Relaxed structures from a DFT study of a free-standing 1.29 nm diameter [100] nanowire of NiAl (Pm-3m); 32 atoms per repeat

They can include metastable forms, forms that only their symmetry keeps from distorting, and reference structures, such as a clean host or a free molecule. Many lattices were held, and may come from another functional.

A wire (16 Al and 16 Ni atoms), relaxed in PBEsol:
32
Lattice="2.8616 0 0 0 22.8 0 0 -11.4 19.7454" pbc="T F F"
Al 1.431 4.147 4.276
Al 1.431 7.253 4.276
Ni 0 5.7 5.504
Ni 0 2.873 5.716
Ni 0 8.527 5.716
Al 1.431 1.359 7.004
Al 1.431 4.306 7.025
Al 1.431 7.094 7.025
Al 1.431 10.041 7.004
Ni 0 2.929 8.446
Ni 0 8.471 8.446
Ni 0 0.164 8.537
Ni 0 5.7 8.476
Ni 0 11.236 8.537
Al 1.431 1.484 9.873
Al 1.431 4.284 9.873
Al 1.431 7.116 9.873
Al 1.431 9.916 9.873
Ni 0 0.164 11.208
Ni 0 11.236 11.208
Ni 0 2.929 11.3
Ni 0 5.7 11.269
Ni 0 8.471 11.3
Al 1.431 1.359 12.741
Al 1.431 4.306 12.721
Al 1.431 7.094 12.721
Al 1.431 10.041 12.741
Ni 0 2.873 14.03
Ni 0 8.527 14.03
Ni 0 5.7 14.242
Al 1.431 4.147 15.47
Al 1.431 7.253 15.47

A wire (16 Al and 16 Ni atoms), relaxed in r2SCAN:
32
Lattice="2.8616 0 0 0 22.8 0 0 -11.4 19.7454" pbc="T F F"
Al 1.431 4.142 4.28
Al 1.431 7.258 4.281
Ni 0 5.7 5.489
Ni 0 2.863 5.707
Ni 0 8.538 5.707
Al 1.431 1.366 7.011
Al 1.431 4.301 7.015
Al 1.431 7.099 7.015
Al 1.431 10.035 7.011
Ni 0 2.93 8.448
Ni 0 8.47 8.448
Ni 0 0.163 8.53
Ni 0 5.7 8.463
Ni 0 11.237 8.53
Al 1.431 1.48 9.873
Al 1.431 4.289 9.873
Al 1.431 7.111 9.873
Al 1.431 9.92 9.873
Ni 0 0.163 11.215
Ni 0 11.237 11.216
Ni 0 2.93 11.297
Ni 0 5.7 11.282
Ni 0 8.47 11.297
Al 1.431 1.365 12.734
Al 1.431 4.301 12.731
Al 1.431 7.099 12.731
Al 1.431 10.034 12.734
Ni 0 2.862 14.038
Ni 0 8.537 14.039
Ni 0 5.7 14.256
Al 1.431 4.142 15.465
Al 1.431 7.258 15.465
